Relaxed point defects in BaSr2O3 (P-3m1)

Each is one defect in a periodic cell, named by the atoms that it adds and removes. Nearby atoms may have rearranged, and its site needn't be the most stable one. Unless it was free, the lattice is the bulk crystal's, which may come from another functional.

Ba in place of one O atom (Ba10O26Sr18, charge +2, atomic moments summing to 1 μB), loosely relaxed in r2SCAN:
54
Lattice="-11.1941 0 0 -5.5971 -9.6944 0 -5.5971 3.2315 9.1947" pbc="T T T"
Ba -7.472 -6.473 0.012
Ba -13.168 -9.638 0.109
Ba -5.569 -3.358 0.11
Ba -3.527 0.07 0.221
O -3.643 -2.187 1.62
O -11.158 -8.507 1.69
O -13.088 -5.399 1.684
O -9.303 -5.394 1.715
O -5.657 -5.372 1.732
O -7.554 -2.195 1.699
O -11.199 -2.132 1.698
O -14.944 -8.629 1.753
O -7.468 -8.587 1.822
Sr -5.6 -1.057 3.002
Sr -13.022 -7.502 3.073
Sr -9.391 -7.5 3.128
Sr -14.864 -4.287 3.068
Sr -11.196 -4.322 3.144
Sr -7.528 -4.237 3.072
Sr -13.025 -1.143 3.13
Sr -9.344 -1.135 3.089
Sr -16.786 -7.538 3.207
O -5.589 -3.056 4.424
O -7.351 -0.065 4.46
O -3.831 -0.069 4.506
O -11.198 -6.47 4.61
O -13.085 -3.242 4.603
O -9.327 -3.246 4.607
O -15.007 -6.506 4.74
O -11.209 0.101 4.813
O -18.44 -6.581 5.002
Sr -16.812 -4.833 5.788
Sr -8.944 0.82 5.798
Sr -13.451 0.81 5.923
Sr -14.926 -2.157 6.034
Sr -7.483 -2.142 6.031
Sr -5.61 1.073 6.042
Sr -13.099 -5.419 6.091
Sr -9.314 -5.401 6.101
Sr -11.19 -2.168 6.094
Ba -11.131 2.302 7.019
O -16.77 -1.107 7.428
O -15.053 -4.451 7.483
O -18.619 -4.264 7.459
O -13.082 -1.136 7.487
O -9.301 -1.023 7.462
O -15.01 2.128 7.478
O -7.571 2.084 7.468
O -11.202 -4.32 7.577
Ba -20.514 -3.238 9.193
Ba -16.787 -3.23 9.187
Ba -18.602 -0.034 9.169
Ba -14.902 0.011 9.153
Ba -16.784 3.229 9.192

Ba in place of one O atom (Ba10O26Sr18, charge +4), relaxed in r2SCAN:
54
Lattice="-11.1941 0 0 -5.5971 -9.6944 0 -5.5971 3.2315 9.1947" pbc="T T T"
Ba -11.196 -6.412 0.034
Ba -13.016 -3.261 0.036
Ba -9.375 -3.26 0.035
Ba -13.193 -9.618 0.184
Ba -9.194 -9.619 0.181
Ba -5.595 -3.389 0.174
O -11.191 -8.567 1.595
O -7.507 -2.182 1.593
O -3.688 -2.177 1.595
O -14.922 -8.622 1.702
O -7.47 -8.621 1.706
O -13.09 -5.408 1.737
O -9.298 -5.406 1.735
O -5.6 -5.378 1.698
O -11.194 -2.119 1.736
Sr -5.599 -1.073 3.033
Sr -16.792 -7.537 3.113
Sr -13.009 -7.511 3.103
Sr -9.383 -7.506 3.108
Sr -14.872 -4.274 3.095
Sr -7.521 -4.273 3.099
Sr -13.059 -1.141 3.1
Sr -9.329 -1.141 3.098
Sr -11.191 -4.308 3.206
O -5.597 -3.072 4.429
O -7.328 -0.083 4.436
O -3.866 -0.081 4.438
O -11.199 -6.504 4.616
O -13.094 -3.215 4.616
O -9.293 -3.21 4.62
O -18.454 -6.579 4.906
O -15.124 -6.579 4.9
O -11.194 0.225 4.908
Sr -16.794 -4.747 5.91
Sr -13.602 0.758 5.913
Sr -8.786 0.754 5.912
Sr -14.922 -2.158 6.047
Sr -7.465 -2.157 6.049
Sr -5.598 1.079 6.048
Sr -13.077 -5.398 6.102
Sr -9.314 -5.4 6.095
Sr -11.197 -2.142 6.1
Ba -11.187 2.163 6.557
O -16.791 -1.084 7.412
O -14.991 -4.351 7.508
O -18.597 -4.346 7.507
O -13.064 -1.012 7.514
O -9.323 -1.015 7.512
O -14.869 2.113 7.509
O -7.525 2.11 7.508
O -11.193 -4.313 7.558
Ba -13.08 -3.224 9.158
Ba -9.31 -3.221 9.163
Ba -5.599 3.21 9.164

Ba in place of one O atom (Ba10O26Sr18, charge -2), loosely relaxed in r2SCAN:
54
Lattice="-11.1941 0 0 -5.5971 -9.6944 0 -5.5971 3.2315 9.1947" pbc="T T T"
Ba -16.788 -9.693 -0.001
Ba -7.458 -6.459 0.001
Ba -3.735 -6.463 0.001
Ba -13.187 -9.624 0.162
Ba -9.213 -9.63 0.152
Ba -5.598 -3.372 0.165
O -13.059 -5.383 1.661
O -9.332 -5.383 1.66
O -11.196 -2.147 1.665
O -14.968 -8.588 1.805
O -7.424 -8.59 1.8
O -11.193 -8.522 1.794
O -5.597 -5.44 1.808
O -7.547 -2.195 1.8
O -3.648 -2.193 1.802
Sr -5.597 -1.08 3.044
Sr -13.044 -7.498 3.119
Sr -9.344 -7.496 3.117
Sr -14.887 -4.313 3.121
Sr -11.194 -4.307 3.101
Sr -7.502 -4.315 3.12
Sr -13.034 -1.11 3.121
Sr -9.355 -1.11 3.12
Sr -16.793 -7.538 3.212
O -5.597 -3.193 4.543
O -7.426 -0.022 4.545
O -3.767 -0.02 4.545
O -14.889 -6.443 4.617
O -11.193 -6.43 4.587
O -7.502 -6.443 4.615
O -13.03 -3.247 4.589
O -9.358 -3.248 4.589
O -11.194 -0.034 4.639
Sr -16.791 -5.132 5.929
Sr -13.293 0.94 5.93
Sr -9.091 0.94 5.928
Sr -14.927 -2.163 6.034
Sr -7.461 -2.163 6.036
Sr -5.597 1.072 6.033
Sr -13.071 -5.394 6.088
Sr -9.316 -5.395 6.091
Sr -11.195 -2.143 6.092
O -18.693 -4.215 7.439
O -14.884 -4.214 7.438
O -13.134 -1.159 7.436
O -9.257 -1.158 7.435
O -15.021 2.123 7.433
O -7.366 2.128 7.433
O -11.194 -4.317 7.548
O -16.791 -1.08 7.473
Ba -11.182 2.146 7.508
Ba -16.791 -3.31 9.144
Ba -14.858 0.036 9.146
Ba -7.532 0.036 9.143

Ba in place of one O atom (Ba10O26Sr18, charge +3, atomic moments summing to 0.4 μB), relaxed in r2SCAN:
54
Lattice="-11.1941 0 0 -5.5971 -9.6944 0 -5.5971 3.2315 9.1947" pbc="T T T"
Ba -7.472 -6.469 0
Ba -11.194 -6.434 0.025
Ba -13.009 -3.268 0.018
Ba -9.377 -3.266 0.02
Ba -13.202 -9.637 0.117
Ba -9.19 -9.641 0.121
Ba -5.595 -3.384 0.116
O -11.195 -8.508 1.646
O -7.56 -2.205 1.627
O -3.634 -2.206 1.626
O -13.092 -5.405 1.728
O -9.301 -5.402 1.729
O -11.195 -2.111 1.728
O -14.921 -8.611 1.778
O -7.47 -8.612 1.776
O -5.598 -5.379 1.752
Sr -5.597 -1.071 2.982
Sr -12.998 -7.517 3.09
Sr -9.392 -7.519 3.088
Sr -14.872 -4.269 3.088
Sr -7.517 -4.268 3.084
Sr -13.071 -1.147 3.086
Sr -9.318 -1.147 3.084
Sr -16.792 -7.536 3.156
Sr -11.195 -4.312 3.187
O -5.597 -3.058 4.425
O -7.322 -0.09 4.445
O -3.872 -0.089 4.446
O -11.193 -6.482 4.624
O -13.076 -3.221 4.624
O -9.313 -3.222 4.623
O -18.478 -6.548 4.925
O -15.103 -6.549 4.919
O -11.194 0.212 4.941
Sr -16.793 -4.749 5.884
Sr -13.579 0.765 5.889
Sr -8.809 0.763 5.886
Sr -14.923 -2.154 6.034
Sr -7.467 -2.154 6.036
Sr -5.598 1.076 6.036
Sr -13.081 -5.402 6.099
Sr -9.31 -5.4 6.102
Sr -11.194 -2.14 6.104
Ba -11.193 2.187 6.594
O -16.79 -1.093 7.403
O -18.595 -4.322 7.496
O -14.989 -4.329 7.496
O -13.09 -1.029 7.502
O -9.295 -1.028 7.5
O -14.893 2.091 7.491
O -7.5 2.091 7.491
O -11.196 -4.311 7.571
Ba -11.195 -6.462 9.188
Ba -20.517 -3.239 9.192

Ba in place of one O atom (Ba10O26Sr18, charge +1, atomic moments summing to 1.6 μB), loosely relaxed in r2SCAN:
54
Lattice="-11.1941 0 0 -5.5971 -9.6944 0 -5.5971 3.2315 9.1947" pbc="T T T"
Ba -13.21 -9.613 0.197
Ba -9.181 -9.611 0.199
Ba -5.599 -3.401 0.202
O -11.195 -8.544 1.711
O -13.075 -5.395 1.67
O -9.317 -5.393 1.669
O -5.596 -5.406 1.749
O -7.53 -2.188 1.716
O -3.666 -2.188 1.716
O -11.194 -2.133 1.673
O -14.942 -8.607 1.753
O -7.445 -8.608 1.75
Sr -13.023 -7.482 3.112
Sr -9.365 -7.482 3.107
Sr -14.86 -4.304 3.109
Sr -11.195 -4.307 3.118
Sr -7.529 -4.306 3.107
Sr -13.031 -1.14 3.112
Sr -9.36 -1.14 3.112
Sr -5.597 -1.08 3.066
Sr -16.793 -7.538 3.195
O -5.598 -3.152 4.514
O -7.39 -0.045 4.513
O -3.805 -0.045 4.513
O -11.193 -6.456 4.586
O -13.053 -3.237 4.588
O -9.334 -3.237 4.588
O -18.631 -6.478 4.68
O -14.957 -6.481 4.68
O -11.194 0.042 4.695
Sr -16.791 -5.035 5.845
Sr -13.374 0.893 5.847
Sr -9.015 0.893 5.847
Sr -14.924 -2.161 6.035
Sr -7.466 -2.161 6.037
Sr -5.599 1.079 6.034
Sr -13.071 -5.396 6.081
Sr -9.319 -5.394 6.085
Sr -11.193 -2.143 6.079
Ba -11.195 2.145 7.372
O -18.646 -4.283 7.458
O -14.932 -4.282 7.458
O -16.791 -1.079 7.464
O -13.094 -1.089 7.459
O -9.296 -1.085 7.459
O -14.943 2.123 7.453
O -7.447 2.125 7.454
O -11.196 -4.31 7.566
Ba -16.792 -3.251 9.15
Ba -13.069 -3.229 9.172
Ba -9.32 -3.23 9.169
Ba -14.909 0.008 9.152
Ba -7.479 0.007 9.152
Ba -5.597 3.222 9.169

Ba in place of one O atom (Ba10O26Sr18, charge -1, atomic moments summing to 0.5 μB), loosely relaxed in r2SCAN:
54
Lattice="-11.1941 0 0 -5.5971 -9.6944 0 -5.5971 3.2315 9.1947" pbc="T T T"
Ba -13.185 -9.619 0.171
Ba -9.208 -9.628 0.183
Ba -5.584 -3.387 0.189
O -13.064 -5.378 1.661
O -9.321 -5.387 1.668
O -3.659 -2.191 1.739
O -11.203 -2.144 1.672
O -14.967 -8.587 1.804
O -7.444 -8.578 1.782
O -11.186 -8.515 1.796
O -5.618 -5.422 1.793
O -7.547 -2.211 1.793
Sr -5.604 -1.077 3.048
Sr -13.047 -7.491 3.119
Sr -9.354 -7.488 3.121
Sr -14.873 -4.314 3.119
Sr -11.193 -4.309 3.111
Sr -7.517 -4.308 3.127
Sr -13.031 -1.122 3.115
Sr -9.357 -1.113 3.116
Sr -16.789 -7.54 3.216
O -5.586 -3.175 4.536
O -7.422 -0.024 4.536
O -3.779 -0.04 4.535
O -14.895 -6.434 4.621
O -11.186 -6.437 4.588
O -13.044 -3.236 4.588
O -9.355 -3.249 4.593
O -11.204 -0.034 4.633
O -18.651 -6.467 4.694
Sr -16.791 -5.091 5.897
Sr -13.325 0.917 5.893
Sr -9.085 0.931 5.904
Sr -14.923 -2.161 6.042
Sr -7.465 -2.155 6.032
Sr -5.606 1.072 6.031
Sr -13.055 -5.4 6.086
Sr -9.325 -5.391 6.098
Sr -11.186 -2.144 6.094
O -18.692 -4.215 7.44
O -9.252 -1.141 7.444
O -15.014 2.116 7.436
O -7.379 2.121 7.438
O -14.902 -4.264 7.45
O -16.772 -1.095 7.475
O -13.104 -1.109 7.46
Ba -11.195 2.154 7.475
O -11.201 -4.311 7.559
Ba -7.489 0.017 9.138
Ba -16.804 -3.308 9.152
Ba -13.059 -3.232 9.19
Ba -9.327 -3.238 9.189
Ba -14.884 0.045 9.157
Ba -16.782 3.23 9.19

Sr in place of one O atom (Ba9O26Sr19, charge +2), relaxed in r2SCAN:
54
Lattice="-11.1941 0 0 -5.5971 -9.6944 0 -5.5971 3.2315 9.1947" pbc="T T T"
Ba -11.189 0.003 0.023
Ba -5.591 -3.21 0.66
O -11.186 -8.623 1.585
O -13.055 -5.386 1.585
O -9.327 -5.387 1.583
O -14.912 -8.61 1.653
O -7.472 -8.616 1.65
O -5.593 -5.458 1.672
O -11.187 -2.155 1.66
O -7.523 -2.119 1.709
O -3.661 -2.119 1.711
Sr -13.008 -7.517 2.973
Sr -9.369 -7.515 2.978
Sr -11.189 -4.368 2.963
Sr -13.097 -1.092 3.048
Sr -9.283 -1.096 3.047
Sr -16.788 -7.477 3.054
Sr -14.838 -4.353 3.173
Sr -7.545 -4.354 3.171
Sr -5.594 -0.979 3.183
O -11.192 -6.457 4.532
O -14.866 -6.432 4.53
O -7.513 -6.43 4.532
O -13.064 -3.309 4.529
O -9.319 -3.307 4.532
O -5.595 -3.241 4.5
O -7.397 0.038 4.539
O -3.785 0.037 4.537
Sr -11.197 -2.647 5.831
Sr -13.453 1.313 5.86
Sr -8.923 1.31 5.861
Sr -16.785 -5.377 6.003
Sr -13.043 -5.403 6.031
Sr -9.343 -5.402 6.03
Sr -14.929 -2.161 5.997
Sr -7.454 -2.159 6.001
Sr -5.59 1.101 6.031
Sr -11.189 -0.033 6.9
O -18.663 -4.328 7.439
O -14.913 -4.326 7.443
O -16.783 -1.062 7.441
O -11.192 -4.369 7.475
O -13.113 -1.112 7.47
O -9.259 -1.098 7.476
O -14.972 2.183 7.476
O -11.198 2.177 7.472
O -7.404 2.187 7.476
Ba -16.791 -3.229 9.043
Ba -18.655 -6.457 9.143
Ba -14.922 -6.462 9.136
Ba -13.054 -3.232 9.135
Ba -9.325 -3.23 9.131
Ba -14.922 0 9.139
Ba -7.453 0.002 9.14

Sr in place of one O atom (Ba9O26Sr19, charge +4), relaxed in r2SCAN:
54
Lattice="-11.1941 0 0 -5.5971 -9.6944 0 -5.5971 3.2315 9.1947" pbc="T T T"
Ba -13.154 -9.64 0.149
Ba -11.198 -6.405 0.09
Ba -13.011 -3.266 0.086
Ba -9.38 -3.265 0.088
Ba -5.594 -3.341 0.142
Ba -3.637 0.051 0.146
O -11.191 -8.589 1.625
O -7.492 -2.172 1.625
O -3.702 -2.168 1.628
O -14.901 -8.639 1.661
O -7.493 -8.638 1.663
O -9.297 -5.409 1.748
O -5.6 -5.352 1.651
O -13.091 -5.407 1.752
O -11.196 -2.118 1.751
Sr -16.791 -7.537 2.916
Sr -13.025 -7.521 3.123
Sr -9.367 -7.517 3.129
Sr -14.89 -4.288 3.118
Sr -7.504 -4.286 3.121
Sr -13.063 -1.125 3.118
Sr -9.326 -1.126 3.116
Sr -5.598 -1.075 3.083
Sr -11.189 -4.309 3.212
O -5.598 -3.102 4.497
O -7.357 -0.066 4.507
O -3.839 -0.067 4.508
O -11.2 -6.498 4.622
O -13.087 -3.219 4.622
O -9.302 -3.213 4.628
O -18.48 -6.557 4.796
O -15.1 -6.556 4.794
O -11.193 0.213 4.828
Sr -16.789 -7.516 6.014
Sr -16.792 -4.752 6.025
Sr -13.582 0.762 6.018
Sr -8.806 0.759 6.021
Sr -13.071 -5.394 6.096
Sr -9.319 -5.399 6.088
Sr -14.917 -2.158 6.061
Sr -11.199 -2.151 6.094
Sr -7.467 -2.156 6.062
Sr -5.597 1.079 6.059
O -16.791 -1.087 7.443
O -18.618 -4.335 7.522
O -14.969 -4.335 7.523
O -11.191 -4.314 7.544
O -13.07 -1.037 7.529
O -9.319 -1.041 7.526
O -14.883 2.119 7.522
O -7.506 2.118 7.52
Ba -13.091 -3.217 9.128
Ba -9.295 -3.216 9.134
Ba -5.599 3.191 9.132

Sr in place of one O atom (Ba9O26Sr19, charge -2), loosely relaxed in r2SCAN:
54
Lattice="-11.1941 0 0 -5.5971 -9.6944 0 -5.5971 3.2315 9.1947" pbc="T T T"
Ba -3.731 -6.461 -0.001
Ba -13.131 -9.656 0.106
Ba -9.254 -9.655 0.108
Ba -5.596 -3.315 0.111
O -13.066 -5.386 1.674
O -9.323 -5.388 1.673
O -11.195 -2.136 1.68
O -14.951 -8.6 1.779
O -7.436 -8.595 1.78
O -11.194 -8.541 1.801
O -5.6 -5.421 1.782
O -7.529 -2.186 1.809
O -3.665 -2.184 1.811
Sr -13.05 -7.512 3.112
Sr -9.338 -7.512 3.114
Sr -14.904 -4.313 3.115
Sr -11.193 -4.307 3.095
Sr -7.488 -4.312 3.118
Sr -13.046 -1.096 3.113
Sr -9.344 -1.099 3.114
Sr -5.597 -1.082 3.055
Sr -16.79 -7.537 3.198
O -11.194 -6.435 4.58
O -13.034 -3.244 4.581
O -9.355 -3.244 4.584
O -5.597 -3.214 4.569
O -7.445 -0.01 4.566
O -3.749 -0.01 4.567
O -18.656 -6.467 4.652
O -14.927 -6.468 4.654
O -11.193 0.016 4.679
Sr -16.792 -5.162 5.961
Sr -14.926 -2.163 6.038
Sr -7.462 -2.162 6.038
Sr -13.271 0.953 5.958
Sr -9.116 0.952 5.957
Sr -5.597 1.073 6.035
Sr -13.065 -5.39 6.087
Sr -9.323 -5.391 6.085
Sr -11.195 -2.149 6.091
O -18.688 -4.225 7.428
O -14.893 -4.226 7.428
O -13.125 -1.148 7.429
O -9.265 -1.148 7.428
O -15.009 2.125 7.425
O -7.38 2.128 7.424
O -11.191 -4.317 7.54
O -16.791 -1.08 7.484
Sr -11.195 2.144 7.517
Ba -16.792 -3.316 9.155
Ba -13.06 -3.232 9.189
Ba -14.854 0.039 9.158
Ba -7.537 0.04 9.157
Ba -5.599 3.229 9.193

Sr in place of one O atom (Ba9O26Sr19, charge +3, atomic moments summing to 0.2 μB), relaxed in r2SCAN:
54
Lattice="-11.1941 0 0 -5.5971 -9.6944 0 -5.5971 3.2315 9.1947" pbc="T T T"
Ba -11.19 0 0.037
Ba -5.591 -3.221 0.554
O -11.188 -8.633 1.587
O -13.065 -5.378 1.584
O -9.316 -5.379 1.582
O -14.922 -8.621 1.673
O -7.46 -8.621 1.672
O -5.595 -5.431 1.685
O -11.189 -2.148 1.681
O -7.497 -2.132 1.699
O -3.686 -2.13 1.701
Sr -13.011 -7.514 2.979
Sr -9.368 -7.512 2.983
Sr -16.787 -7.44 3.029
Sr -11.189 -4.365 2.977
Sr -13.136 -1.121 3.029
Sr -9.242 -1.123 3.029
Sr -14.852 -4.349 3.173
Sr -7.53 -4.35 3.174
Sr -5.593 -0.995 3.179
O -14.891 -6.455 4.536
O -11.192 -6.462 4.541
O -7.488 -6.456 4.537
O -13.055 -3.266 4.537
O -9.327 -3.267 4.539
O -5.594 -3.237 4.518
O -7.435 0.025 4.541
O -3.749 0.023 4.54
Sr -11.192 -2.696 5.898
Sr -13.506 1.341 5.915
Sr -8.872 1.341 5.916
Sr -16.786 -5.366 6.006
Sr -13.046 -5.396 6.027
Sr -9.337 -5.398 6.025
Sr -14.939 -2.165 6.004
Sr -7.441 -2.165 6.005
Sr -5.592 1.089 6.029
Sr -11.19 -0.02 6.738
O -13.063 -1.083 7.432
O -9.315 -1.081 7.433
O -11.193 2.138 7.424
O -11.191 -4.394 7.481
O -18.675 -4.329 7.452
O -14.902 -4.326 7.454
O -16.785 -1.055 7.456
O -14.994 2.195 7.48
O -7.383 2.197 7.48
Ba -14.921 -6.455 9.147
Ba -16.79 -3.233 9.061
Ba -13.061 -3.235 9.145
Ba -9.319 -3.236 9.146
Ba -14.927 -0.002 9.145
Ba -7.451 -0.002 9.145
Ba -18.653 -6.454 9.151

Sr in place of one O atom (Ba9O26Sr19, charge -1, atomic moments summing to 0.5 μB), relaxed in r2SCAN:
54
Lattice="-11.1941 0 0 -5.5971 -9.6944 0 -5.5971 3.2315 9.1947" pbc="T T T"
Ba -13.125 -9.648 0.126
Ba -5.593 -3.324 0.131
Ba -3.668 0.042 0.13
O -13.076 -5.385 1.676
O -9.314 -5.389 1.675
O -11.198 -2.135 1.679
O -14.928 -8.6 1.774
O -7.465 -8.598 1.768
O -11.192 -8.535 1.795
O -5.601 -5.378 1.766
O -7.533 -2.2 1.783
O -3.664 -2.196 1.772
Sr -13.037 -7.504 3.115
Sr -9.356 -7.504 3.114
Sr -14.888 -4.305 3.119
Sr -11.191 -4.306 3.109
Sr -7.502 -4.305 3.117
Sr -13.041 -1.113 3.107
Sr -9.35 -1.11 3.105
Sr -5.599 -1.084 3.061
Sr -16.79 -7.535 3.181
O -11.191 -6.435 4.588
O -13.041 -3.239 4.588
O -9.347 -3.242 4.59
O -5.596 -3.192 4.563
O -7.438 -0.022 4.554
O -3.759 -0.025 4.553
O -18.622 -6.484 4.711
O -14.95 -6.477 4.691
O -11.195 0.028 4.676
Sr -16.79 -5.112 5.924
Sr -13.301 0.928 5.92
Sr -9.093 0.932 5.924
Sr -5.6 1.072 6.035
Sr -13.062 -5.397 6.093
Sr -9.323 -5.395 6.095
Sr -14.922 -2.16 6.051
Sr -7.466 -2.157 6.052
Sr -11.192 -2.144 6.089
O -14.895 -4.251 7.443
O -18.685 -4.239 7.439
O -9.276 -1.113 7.45
O -14.997 2.115 7.435
O -7.389 2.121 7.435
O -11.196 -4.314 7.538
O -16.785 -1.093 7.484
O -13.11 -1.108 7.455
Sr -11.196 2.142 7.47
Ba -11.19 -6.458 9.192
Ba -16.798 -3.308 9.156
Ba -13.058 -3.241 9.184
Ba -9.329 -3.244 9.183
Ba -14.893 0.035 9.161
Ba -7.493 0.027 9.152
